Relaxed structures from a DFT study of Zr on Cl's site in free-standing monolayer ZrNCl (β)

They can include metastable forms and reference structures, such as a clean host or a free molecule. Learned potentials proposed many of the starting structures, and made any amorphous part.

A slab (Cl53N54Zr55, charge +2, net moment 1 μB), relaxed in rev-vdW-DF2:
162
Lattice="16.242 9.3773 0 -16.242 9.3773 0 0 0 22" pbc="T T F"
Cl -3.616 2.087 7.529
Cl 0.005 2.087 7.482
Cl 3.592 2.081 7.5
Cl -9.052 5.23 7.547
Cl 1.794 5.196 7.5
Cl 5.44 5.225 7.476
Cl -10.856 8.332 7.52
Cl -7.214 8.318 7.518
Cl -3.596 8.288 7.544
Cl -0.017 8.312 7.52
Cl 3.622 8.359 7.488
Cl 7.269 8.373 7.514
Cl -1.801 11.426 7.547
Cl -8.996 11.46 7.488
Cl -5.374 11.454 7.522
Cl 1.792 11.474 7.518
Cl 5.428 11.499 7.522
Cl -7.16 14.612 7.514
Cl 3.575 14.622 7.544
Cl -1.806 17.706 7.529
Cl -5.406 5.181 7.556
Cl -1.819 5.161 7.564
Cl 10.912 8.384 7.586
Cl 9.069 11.489 7.569
Cl -3.562 14.613 7.568
Cl -0.02 14.609 7.556
Cl 1.755 17.725 7.564
Zr 14.428 10.414 9.208
Zr 1.811 1.06 9.316
Zr -7.225 4.181 9.346
Zr 0.019 4.164 9.316
Zr 3.647 4.189 9.262
Zr 7.253 4.187 9.275
Zr -12.666 7.311 9.344
Zr -9.053 7.305 9.323
Zr -5.444 7.292 9.312
Zr -1.806 7.256 9.344
Zr 1.839 7.313 9.269
Zr 5.447 7.313 9.275
Zr 9.053 7.31 9.32
Zr -10.794 10.439 9.269
Zr -7.198 10.425 9.293
Zr -3.596 10.394 9.332
Zr -0.005 10.388 9.323
Zr 3.624 10.434 9.293
Zr 7.229 10.444 9.32
Zr -5.387 13.542 9.32
Zr -1.796 13.533 9.346
Zr 1.788 13.52 9.312
Zr 5.399 13.57 9.332
Zr -3.61 4.15 9.371
Zr 12.653 7.307 9.392
Zr 10.85 10.431 9.392
Zr -0.016 16.679 9.371
N 5.44 3.143 9.721
N 3.637 6.265 9.721
N 7.246 6.267 9.74
N -0.06 0.063 9.8
N -1.78 3.043 9.8
N -5.39 3.143 9.844
N 1.812 3.13 9.761
N -3.635 6.223 9.802
N 0.03 6.246 9.762
N -10.891 6.29 9.811
N -7.252 6.258 9.787
N -1.803 9.304 9.811
N -12.622 9.406 9.762
N -9.007 9.383 9.751
N -5.404 9.369 9.77
N 1.818 9.388 9.751
N 5.428 9.394 9.751
N 9.045 9.402 9.796
N -7.197 12.507 9.751
N -3.588 12.482 9.792
N -0.011 12.471 9.787
N 3.607 12.516 9.77
N 7.211 12.532 9.792
N -5.382 15.635 9.796
N -1.778 15.641 9.844
N 1.767 15.621 9.802
N 12.721 9.428 9.895
N 3.639 4.185 11.433
N 1.864 7.312 11.443
N 5.437 7.311 11.448
N -10.782 10.462 11.443
N -8.997 13.556 11.448
N -7.227 4.177 11.521
N 0.034 4.204 11.527
N -9.055 7.305 11.497
N -5.457 7.309 11.486
N 9.025 7.295 11.48
N -14.389 10.43 11.527
N -7.213 10.425 11.47
N -3.589 10.384 11.505
N -0.006 10.386 11.497
N 3.617 10.422 11.469
N 7.22 10.437 11.489
N -5.398 13.537 11.489
N -1.801 13.533 11.521
N 1.797 13.5 11.486
N 5.394 13.58 11.505
N -3.559 4.164 11.625
N -1.805 7.18 11.573
N -12.731 7.35 11.573
N 10.822 10.443 11.559
N -3.591 16.653 11.559
N 0.022 16.717 11.625
Zr -1.754 3.17 11.924
Zr 1.874 3.166 11.903
Zr 5.454 3.162 11.9
Zr -3.688 6.277 11.926
Zr 0.099 6.288 11.889
Zr 3.66 6.268 11.9
Zr 7.23 6.258 11.916
Zr -16.179 9.4 11.924
Zr -12.551 9.445 11.889
Zr -9.007 9.395 11.929
Zr -5.422 9.389 11.945
Zr 1.828 9.383 11.928
Zr 5.422 9.386 11.926
Zr -7.208 12.506 11.926
Zr 3.615 12.49 11.945
Zr 1.787 15.548 11.926
Zr -5.449 3.154 12.005
Zr -10.863 6.281 11.974
Zr -7.257 6.269 11.958
Zr -1.796 9.332 11.974
Zr 9.001 9.377 11.961
Zr -3.609 12.475 11.959
Zr -0.005 12.461 11.957
Zr 7.194 12.518 11.959
Zr -5.426 15.609 11.961
Zr -1.798 15.585 12.005
Zr 12.551 9.33 12.059
N 14.42 10.409 12.083
Cl 3.626 2.114 13.718
Cl 1.839 5.209 13.718
Cl 5.425 5.216 13.71
Cl 0.03 8.279 13.748
Cl 3.626 8.328 13.717
Cl 7.201 8.334 13.73
Cl -10.862 8.39 13.748
Cl -7.233 8.35 13.742
Cl -5.416 11.447 13.742
Cl 1.81 11.442 13.742
Cl -9.021 11.479 13.717
Cl 5.401 11.467 13.742
Cl -7.229 14.572 13.73
Cl -9.051 5.237 13.756
Cl -5.404 5.223 13.786
Cl -3.61 8.287 13.758
Cl 10.719 8.273 13.776
Cl -1.795 11.423 13.756
Cl 8.976 11.481 13.766
Cl -3.616 14.536 13.766
Cl 0.017 14.589 13.786
Cl 3.567 14.61 13.758
Cl 14.042 8.194 14.16
Cl 12.312 11.19 14.16
Zr -1.385 1.284 14.282
Cl -1.283 3.771 14.524
Cl -15.422 9.506 14.524

A slab (Cl53N54Zr55, charge +1), relaxed in r2SCAN+rVV10:
162
Lattice="16.2167 9.3627 0 -16.2167 9.3627 0 0 0 22" pbc="T T F"
Cl -0.012 2.074 7.545
Cl 3.604 2.08 7.521
Cl 1.801 5.203 7.521
Cl 5.428 5.215 7.509
Cl -10.815 8.309 7.536
Cl -7.2 8.308 7.541
Cl -0.014 8.327 7.536
Cl 3.617 8.35 7.515
Cl 7.241 8.352 7.54
Cl -8.979 11.442 7.515
Cl -5.373 11.439 7.548
Cl 1.793 11.457 7.541
Cl 5.418 11.475 7.548
Cl -7.166 14.579 7.54
Cl -9.035 5.216 7.571
Cl -5.405 5.18 7.576
Cl -1.821 5.189 7.575
Cl -3.597 8.296 7.562
Cl 14.405 8.337 7.61
Cl 10.86 8.351 7.6
Cl -1.803 11.415 7.571
Cl 12.62 11.428 7.61
Cl 9.037 11.468 7.588
Cl -3.569 14.576 7.588
Cl -0.019 14.576 7.576
Cl 3.584 14.584 7.561
Cl 1.781 17.676 7.575
Zr 1.819 1.051 9.331
Zr 0.017 4.172 9.331
Zr 3.626 4.175 9.304
Zr 7.231 4.176 9.312
Zr -5.435 7.284 9.338
Zr 1.834 7.307 9.298
Zr 5.429 7.296 9.312
Zr 9.028 7.293 9.35
Zr -10.774 10.419 9.298
Zr -7.189 10.408 9.326
Zr 3.617 10.416 9.326
Zr 1.788 13.498 9.338
Zr -3.597 4.147 9.394
Zr -7.211 4.171 9.375
Zr -9.034 7.289 9.351
Zr -1.806 7.254 9.363
Zr -3.592 10.383 9.362
Zr -0.007 10.378 9.351
Zr 7.213 10.422 9.351
Zr 10.819 10.414 9.411
Zr 14.407 10.399 9.414
Zr -5.387 13.52 9.351
Zr -1.796 13.516 9.374
Zr 5.394 13.545 9.362
Zr -3.591 16.647 9.41
Zr -0.01 16.659 9.394
Zr 3.577 16.656 9.363
N -0.009 0.058 9.804
N -1.756 3.085 9.805
N 1.799 3.12 9.781
N 5.426 3.136 9.754
N -7.238 6.247 9.814
N -3.635 6.229 9.82
N -10.865 6.274 9.837
N 0.028 6.275 9.778
N 3.626 6.253 9.754
N 7.224 6.252 9.775
N -1.801 9.3 9.837
N -12.571 9.371 9.777
N -8.988 9.363 9.782
N -5.397 9.361 9.8
N 1.813 9.382 9.782
N 5.415 9.375 9.786
N 9.014 9.377 9.822
N -7.192 12.486 9.786
N -3.589 12.464 9.823
N -0.011 12.455 9.814
N 3.606 12.492 9.8
N 7.198 12.507 9.823
N -5.392 15.602 9.822
N 1.775 15.584 9.819
N -5.388 3.143 9.862
N 12.624 9.37 9.911
N -1.775 15.609 9.862
N -7.215 4.172 11.546
N 0.046 4.236 11.519
N 3.624 4.173 11.464
N 7.224 4.171 11.482
N -9.042 7.292 11.524
N -5.454 7.299 11.51
N 1.861 7.31 11.47
N 5.422 7.293 11.482
N 9.006 7.281 11.51
N -14.327 10.406 11.519
N -10.758 10.441 11.47
N -7.2 10.409 11.5
N -3.588 10.373 11.533
N -0.008 10.37 11.524
N 3.612 10.407 11.5
N 7.199 10.42 11.52
N -5.395 13.509 11.52
N -1.797 13.513 11.546
N 1.792 13.474 11.509
N 5.387 13.553 11.533
N -3.58 4.181 11.624
N -1.807 7.181 11.593
N 10.782 10.424 11.574
N -3.601 16.61 11.574
N 0.028 16.655 11.623
N 3.513 16.691 11.593
Zr 1.82 3.132 11.929
Zr 5.425 3.152 11.931
Zr 3.64 6.244 11.931
Zr 7.213 6.245 11.948
Zr -3.682 6.267 11.944
Zr 0.094 6.281 11.908
Zr -12.533 9.425 11.908
N 14.393 10.39 11.911
Zr 1.784 15.525 11.944
Zr -5.425 3.145 12.022
Zr -1.74 3.181 11.952
Zr -10.846 6.267 12
Zr -7.245 6.256 11.983
Zr -1.797 9.32 12
Zr 12.531 9.316 12.047
Zr -16.134 9.386 11.952
Zr -8.993 9.379 11.957
Zr -5.414 9.373 11.973
Zr 1.824 9.369 11.957
Zr 5.409 9.364 11.958
Zr 8.983 9.362 11.988
Zr -0.007 12.445 11.983
Zr -7.205 12.486 11.958
Zr -3.602 12.462 11.987
Zr 3.608 12.472 11.973
Zr 7.189 12.497 11.987
Zr -5.42 15.582 11.988
Zr -1.791 15.576 12.021
Cl 3.626 2.108 13.744
Cl 1.837 5.209 13.743
Cl 5.413 5.207 13.743
Cl -9.038 5.227 13.787
Cl -5.404 5.221 13.813
Cl -7.222 8.336 13.774
Cl -3.608 8.278 13.788
Cl 0.025 8.274 13.776
Cl 3.616 8.318 13.751
Cl 7.186 8.32 13.766
Cl 10.711 8.265 13.799
Cl -10.842 8.368 13.777
Cl -5.408 11.428 13.775
Cl -1.794 11.405 13.787
Cl 1.806 11.424 13.774
Cl 5.391 11.45 13.775
Cl -9.006 11.457 13.751
Cl 8.966 11.463 13.798
Cl -7.221 14.548 13.766
Cl -3.609 14.517 13.798
Cl 0.018 14.557 13.813
Cl 3.562 14.583 13.787
Zr -1.245 1.361 14.139
Cl 14.085 8.231 14.081
Cl 12.37 11.203 14.082
Cl -1.309 3.866 14.491
Cl -15.325 9.411 14.489

A slab (Cl53N54Zr55, charge +1, net moment 2 μB), relaxed in rev-vdW-DF2:
162
Lattice="16.242 9.3773 0 -16.242 9.3773 0 0 0 22" pbc="T T F"
Cl -0.011 2.077 7.518
Cl 3.594 2.081 7.5
Cl -9.049 5.228 7.548
Cl 1.795 5.197 7.5
Cl 5.44 5.224 7.473
Cl -10.851 8.33 7.518
Cl -7.212 8.317 7.518
Cl -3.597 8.295 7.544
Cl -0.016 8.318 7.518
Cl 3.62 8.36 7.486
Cl 7.264 8.371 7.512
Cl -1.801 11.429 7.548
Cl -8.996 11.457 7.486
Cl -5.375 11.454 7.519
Cl 1.792 11.476 7.518
Cl 5.428 11.498 7.52
Cl -7.165 14.608 7.512
Cl 3.581 14.617 7.544
Cl -5.406 5.181 7.557
Cl -1.819 5.173 7.564
Cl 14.433 8.347 7.567
Cl 10.9 8.377 7.586
Cl 9.067 11.487 7.57
Cl 12.641 11.451 7.567
Cl -3.565 14.611 7.57
Cl -0.02 14.607 7.556
Cl 1.766 17.718 7.564
Zr 1.812 1.059 9.327
Zr 0.019 4.165 9.327
Zr 3.649 4.19 9.271
Zr 7.25 4.186 9.283
Zr -9.052 7.303 9.332
Zr -5.443 7.291 9.323
Zr 1.837 7.315 9.277
Zr 5.446 7.311 9.283
Zr 9.051 7.309 9.33
Zr -10.793 10.436 9.277
Zr -7.197 10.424 9.302
Zr -3.597 10.397 9.341
Zr -0.006 10.389 9.332
Zr 3.625 10.435 9.302
Zr 7.226 10.443 9.329
Zr 14.433 10.416 9.317
Zr -5.39 13.539 9.328
Zr 1.789 13.52 9.323
Zr 5.401 13.567 9.341
Zr -7.221 4.179 9.358
Zr -3.615 4.156 9.383
Zr -12.661 7.31 9.353
Zr -1.804 7.26 9.353
Zr 12.645 7.305 9.404
Zr 10.845 10.424 9.404
Zr -1.796 13.537 9.358
Zr -0.012 16.671 9.383
N 3.634 6.269 9.722
N 7.245 6.266 9.742
N -10.8 12.515 9.722
N -0.034 0.03 9.8
N -5.392 3.133 9.85
N -1.795 3.081 9.8
N 1.823 3.136 9.761
N -3.63 6.237 9.804
N 0.03 6.247 9.764
N -7.254 6.258 9.79
N -1.807 9.312 9.814
N -12.621 9.405 9.764
N -9.003 9.383 9.753
N -5.404 9.369 9.773
N 1.821 9.392 9.753
N 5.425 9.389 9.753
N 9.031 9.399 9.8
N -7.202 12.506 9.753
N -3.587 12.485 9.796
N -0.011 12.469 9.79
N 3.607 12.516 9.773
N 7.215 12.531 9.796
N -5.391 15.624 9.8
N -1.787 15.644 9.849
N 1.782 15.617 9.804
N 5.356 15.659 9.814
N 12.699 9.415 9.899
N 3.642 4.186 11.439
N 1.871 7.315 11.45
N -10.776 10.466 11.45
N -7.233 4.175 11.53
N 0.042 4.218 11.538
N -9.051 7.302 11.505
N -5.461 7.317 11.495
N 5.437 7.314 11.455
N 9.017 7.29 11.49
N -14.373 10.43 11.538
N -7.216 10.423 11.477
N -3.587 10.384 11.513
N -0.006 10.391 11.505
N 3.614 10.42 11.477
N 7.216 10.435 11.497
N -5.402 13.535 11.497
N -1.805 13.529 11.53
N 1.802 13.492 11.495
N -8.994 13.554 11.455
N 5.395 13.582 11.514
N -3.556 4.172 11.64
N -1.807 7.183 11.581
N 10.807 10.446 11.571
N -3.596 16.638 11.571
N 0.031 16.714 11.639
N 3.513 16.724 11.581
Zr -1.744 3.176 11.92
Zr 1.875 3.166 11.899
Zr 5.454 3.163 11.902
Zr -3.69 6.279 11.927
Zr 0.102 6.297 11.89
Zr 3.662 6.267 11.902
Zr 7.226 6.255 11.918
Zr -16.168 9.404 11.919
Zr -12.543 9.443 11.89
Zr -9.007 9.392 11.931
Zr -5.423 9.392 11.948
Zr 1.826 9.384 11.931
Zr 5.419 9.386 11.929
Zr -7.208 12.503 11.929
Zr 3.618 12.488 11.948
Zr 1.788 15.545 11.927
Zr -5.447 3.154 12.005
Zr -10.862 6.282 11.977
Zr -7.254 6.266 11.96
Zr -1.795 9.332 11.976
Zr 8.997 9.374 11.965
N 14.403 10.399 12.013
Zr -3.612 12.474 11.962
Zr -0.005 12.465 11.96
Zr 7.193 12.515 11.963
Zr -5.43 15.607 11.965
Zr -1.797 15.585 12.005
Zr 12.541 9.324 12.063
Cl 3.632 2.116 13.727
Cl 1.844 5.214 13.727
Cl 5.426 5.216 13.722
Cl 3.626 8.329 13.727
Cl 7.196 8.332 13.742
Cl -9.02 11.478 13.727
Cl -7.233 14.568 13.742
Cl -9.053 5.237 13.768
Cl -5.406 5.225 13.8
Cl -3.609 8.288 13.77
Cl 0.03 8.281 13.762
Cl 10.708 8.266 13.791
Cl -10.86 8.388 13.762
Cl -7.233 8.351 13.754
Cl -5.417 11.445 13.757
Cl -1.795 11.422 13.767
Cl 1.811 11.44 13.754
Cl 5.398 11.466 13.757
Cl 8.966 11.482 13.777
Cl -3.62 14.527 13.777
Cl 0.017 14.585 13.8
Cl 3.568 14.61 13.77
Zr -1.442 1.25 14.239
Cl 14.036 8.165 14.162
Cl 12.286 11.197 14.163
Cl -1.255 3.739 14.527
Cl -15.436 9.542 14.526

A slab (Cl53N54Zr55, net moment 1 μB), relaxed in r2SCAN+rVV10:
162
Lattice="16.2167 9.3627 0 -16.2167 9.3627 0 0 0 22" pbc="T T F"
Cl -0.018 2.073 7.531
Cl 3.596 2.078 7.498
Cl -9.035 5.218 7.548
Cl 1.796 5.197 7.497
Cl 5.426 5.214 7.482
Cl -10.822 8.312 7.517
Cl -7.199 8.306 7.519
Cl -3.595 8.29 7.541
Cl -0.015 8.319 7.517
Cl 3.613 8.349 7.489
Cl 7.239 8.353 7.511
Cl -8.982 11.439 7.488
Cl -5.371 11.436 7.524
Cl -1.801 11.415 7.548
Cl 1.791 11.461 7.518
Cl 5.416 11.478 7.524
Cl -7.166 14.577 7.512
Cl 3.579 14.59 7.542
Cl -5.403 5.179 7.557
Cl -1.819 5.179 7.556
Cl 10.857 8.35 7.574
Cl 14.407 8.337 7.581
Cl 12.622 11.43 7.581
Cl 9.04 11.47 7.564
Cl -3.566 14.578 7.563
Cl -0.018 14.579 7.557
Cl 1.773 17.683 7.555
Zr 1.817 1.053 9.322
Zr 0.02 4.169 9.324
Zr 3.63 4.178 9.289
Zr -9.034 7.288 9.34
Zr -5.432 7.284 9.33
Zr 1.833 7.305 9.285
Zr 5.431 7.299 9.295
Zr 9.025 7.293 9.333
Zr -10.774 10.42 9.285
Zr -7.19 10.406 9.313
Zr -0.006 10.38 9.34
Zr 3.614 10.419 9.312
Zr 7.211 10.423 9.337
Zr -8.983 13.537 9.295
Zr -5.386 13.518 9.337
Zr 1.789 13.5 9.33
Zr -3.602 4.147 9.388
Zr -7.213 4.172 9.365
Zr -1.808 7.254 9.355
Zr -3.59 10.381 9.351
Zr 10.815 10.412 9.396
Zr 14.396 10.396 9.383
Zr -1.797 13.517 9.364
Zr 5.394 13.548 9.351
Zr -3.596 16.642 9.396
Zr -0.011 16.655 9.387
Zr 3.574 16.657 9.355
N 5.427 3.136 9.73
N 7.222 6.249 9.749
N 3.629 6.257 9.729
N -0.022 0.042 9.792
N -5.388 3.139 9.847
N -1.775 3.091 9.795
N 1.807 3.121 9.764
N -7.235 6.248 9.794
N -3.63 6.225 9.804
N -10.866 6.277 9.818
N 0.024 6.262 9.76
N -1.797 9.303 9.817
N -12.582 9.378 9.76
N -8.99 9.362 9.759
N -5.398 9.362 9.779
N 1.812 9.378 9.759
N 5.41 9.379 9.761
N 9.011 9.377 9.799
N -7.19 12.484 9.762
N -3.588 12.463 9.801
N -0.012 12.459 9.794
N 3.608 12.495 9.779
N 7.197 12.506 9.801
N -5.397 15.6 9.799
N -1.775 15.615 9.846
N 1.775 15.588 9.805
N 12.629 9.368 9.874
N 3.634 4.177 11.448
N -7.213 4.171 11.532
N 0.042 4.225 11.52
N 7.225 4.173 11.464
N -9.042 7.295 11.51
N -5.453 7.296 11.498
N 1.86 7.314 11.454
N 5.421 7.293 11.464
N 9.005 7.279 11.492
N -14.337 10.412 11.518
N -10.758 10.438 11.454
N -7.197 10.407 11.485
N -3.589 10.377 11.519
N -0.008 10.37 11.51
N 3.614 10.409 11.484
N 7.195 10.422 11.502
N -5.399 13.505 11.502
N -1.794 13.512 11.532
N 1.792 13.481 11.498
N 5.386 13.552 11.519
N -3.561 4.177 11.63
N -1.797 7.184 11.58
N -12.696 7.333 11.58
N 10.775 10.421 11.558
N -3.604 16.609 11.559
N 0.027 16.677 11.629
Zr 0.081 0.047 11.913
Zr 1.841 3.146 11.904
Zr -1.724 3.165 11.917
Zr 5.433 3.151 11.905
Zr 7.212 6.246 11.921
Zr -3.677 6.267 11.924
Zr 0.097 6.286 11.886
Zr 3.642 6.251 11.905
Zr -12.528 9.425 11.886
Zr -8.99 9.379 11.933
Zr -5.412 9.371 11.95
Zr 1.824 9.373 11.933
Zr 5.408 9.366 11.932
N 14.361 10.371 11.868
Zr -7.205 12.484 11.933
Zr 1.784 15.531 11.925
Zr -5.427 3.142 11.998
Zr -10.844 6.267 11.977
Zr -7.245 6.255 11.961
Zr -1.798 9.322 11.976
Zr 12.523 9.313 12.029
Zr 8.977 9.36 11.961
Zr -0.005 12.446 11.96
Zr -3.602 12.462 11.963
Zr 3.606 12.474 11.95
Zr 7.188 12.498 11.964
Zr -5.423 15.579 11.962
Zr -1.796 15.574 11.998
Cl 3.625 2.108 13.733
Cl 1.837 5.209 13.734
Cl 5.414 5.207 13.729
Cl 3.616 8.319 13.737
Cl -9.007 11.457 13.739
Cl -9.038 5.228 13.777
Cl -5.4 5.218 13.801
Cl -7.222 8.336 13.763
Cl -3.603 8.275 13.78
Cl 0.026 8.272 13.766
Cl 7.182 8.319 13.752
Cl 10.698 8.259 13.787
Cl -10.844 8.371 13.767
Cl -5.409 11.426 13.762
Cl -1.793 11.407 13.776
Cl 1.806 11.426 13.764
Cl 5.389 11.45 13.762
Cl 8.957 11.462 13.784
Cl -7.223 14.546 13.75
Cl -3.615 14.509 13.784
Cl 0.016 14.563 13.801
Cl 3.561 14.589 13.779
Cl 14.055 8.179 14.104
Cl 12.315 11.209 14.098
Zr -1.359 1.29 14.155
Cl -1.271 3.795 14.518
Cl -15.364 9.461 14.51

A slab (Cl53N54Zr55, net moment 1 μB), relaxed in rev-vdW-DF2:
162
Lattice="16.242 9.3773 0 -16.242 9.3773 0 0 0 22" pbc="T T F"
Cl 3.607 2.083 7.501
Cl 1.802 5.21 7.501
Cl 5.438 5.224 7.479
Cl -10.841 8.327 7.519
Cl -7.215 8.322 7.52
Cl -3.603 8.308 7.543
Cl -0.015 8.33 7.519
Cl 3.62 8.362 7.491
Cl 7.252 8.366 7.513
Cl -8.996 11.459 7.491
Cl -5.381 11.456 7.522
Cl 1.795 11.472 7.519
Cl 5.425 11.494 7.522
Cl -7.176 14.602 7.515
Cl 3.588 14.608 7.543
Cl -0.016 2.079 7.551
Cl -9.051 5.228 7.55
Cl -5.415 5.189 7.555
Cl -1.822 5.201 7.559
Cl 10.88 8.366 7.58
Cl 14.427 8.357 7.608
Cl -1.804 11.43 7.551
Cl 12.647 11.443 7.61
Cl 9.053 11.489 7.568
Cl -3.572 14.599 7.567
Cl -0.018 14.597 7.554
Cl 1.789 17.704 7.557
Zr 1.817 1.056 9.332
Zr 0.018 4.172 9.334
Zr 3.642 4.189 9.287
Zr 7.245 4.184 9.298
Zr -9.055 7.303 9.344
Zr -5.447 7.296 9.331
Zr 1.835 7.316 9.291
Zr 5.442 7.308 9.298
Zr 9.046 7.308 9.34
Zr -10.792 10.435 9.291
Zr -7.2 10.427 9.316
Zr -0.007 10.389 9.344
Zr 3.624 10.433 9.315
Zr 7.222 10.441 9.34
Zr -5.393 13.538 9.341
Zr 1.789 13.515 9.33
Zr -7.223 4.181 9.368
Zr -3.612 4.159 9.388
Zr -1.808 7.265 9.36
Zr -3.6 10.4 9.353
Zr 10.836 10.425 9.407
Zr -1.797 13.538 9.368
Zr 5.402 13.565 9.353
Zr -3.601 16.673 9.407
Zr -0.008 16.674 9.385
Zr 3.58 16.685 9.36
Zr -1.809 1.044 9.463
N 3.632 6.27 9.733
N -10.804 12.514 9.733
N 0.003 0.029 9.781
N -5.403 3.139 9.849
N -1.778 3.124 9.789
N 1.823 3.136 9.766
N -3.636 6.248 9.804
N -7.256 6.263 9.796
N 0.026 6.267 9.768
N 7.241 6.263 9.752
N -1.809 9.32 9.819
N -12.605 9.396 9.769
N -9 9.382 9.763
N -5.409 9.374 9.781
N 1.821 9.394 9.762
N 5.422 9.386 9.763
N 9.019 9.395 9.803
N -7.207 12.509 9.764
N -3.589 12.485 9.803
N -0.012 12.466 9.796
N 3.61 12.512 9.78
N 7.213 12.528 9.803
N -5.405 15.618 9.804
N -1.785 15.636 9.848
N 1.788 15.605 9.804
N 5.357 15.656 9.82
N 12.648 9.382 9.899
N 0.045 4.229 11.544
N 3.641 4.185 11.453
N -9.053 7.304 11.518
N -5.472 7.325 11.504
N 1.874 7.318 11.463
N 5.434 7.314 11.471
N 9.014 7.288 11.502
N -14.356 10.437 11.54
N -7.218 10.423 11.491
N -3.588 10.387 11.525
N -0.008 10.39 11.518
N 3.613 10.417 11.491
N 7.212 10.436 11.51
N -10.776 10.467 11.464
N -5.405 13.533 11.511
N -1.805 13.522 11.54
N 1.804 13.483 11.503
N -8.995 13.555 11.471
N 5.393 13.582 11.525
N 9.004 13.554 11.54
N -3.582 4.196 11.635
N -1.811 7.186 11.59
N 10.789 10.445 11.571
N -3.604 16.628 11.574
N 0.031 16.685 11.632
N 3.51 16.717 11.59
Zr -1.766 3.196 11.929
Zr 1.861 3.161 11.904
Zr 5.448 3.163 11.913
Zr -3.697 6.288 11.927
Zr 0.098 6.296 11.893
Zr 3.657 6.263 11.912
Zr 7.223 6.256 11.928
Zr -16.152 9.377 11.923
Zr -12.547 9.441 11.895
Zr -9.01 9.393 11.94
Zr 1.824 9.382 11.939
Zr 5.419 9.385 11.939
N 14.425 10.408 11.921
Zr -7.211 12.503 11.939
Zr 1.789 15.537 11.928
Zr -5.444 3.151 12.002
Zr -10.865 6.282 11.983
Zr -7.258 6.265 11.967
Zr -1.798 9.332 11.982
Zr 12.541 9.329 12.033
Zr -5.424 9.395 11.956
Zr 8.994 9.374 11.969
Zr -3.612 12.477 11.97
Zr -0.006 12.464 11.967
Zr 3.619 12.485 11.956
Zr 7.193 12.516 11.969
Zr -5.43 15.608 11.97
Zr -1.798 15.588 12.002
Cl 3.639 2.121 13.741
Cl 1.851 5.22 13.742
Cl 5.427 5.218 13.741
Cl 3.625 8.331 13.746
Cl -9.02 11.478 13.747
Cl -9.057 5.238 13.784
Cl -5.416 5.232 13.813
Cl -3.613 8.292 13.786
Cl 0.026 8.281 13.778
Cl 7.195 8.333 13.761
Cl 10.721 8.277 13.797
Cl -10.864 8.385 13.779
Cl -7.238 8.353 13.771
Cl -5.418 11.445 13.775
Cl -1.796 11.419 13.784
Cl 1.81 11.437 13.771
Cl 5.397 11.467 13.774
Cl 8.971 11.483 13.794
Cl -3.617 14.531 13.794
Cl -7.233 14.569 13.76
Cl 0.018 14.577 13.813
Cl 3.568 14.607 13.785
Zr -1.352 1.287 14.141
Cl 14.079 8.203 14.1
Cl 12.349 11.224 14.09
Cl -1.235 3.772 14.521
Cl -15.389 9.499 14.513
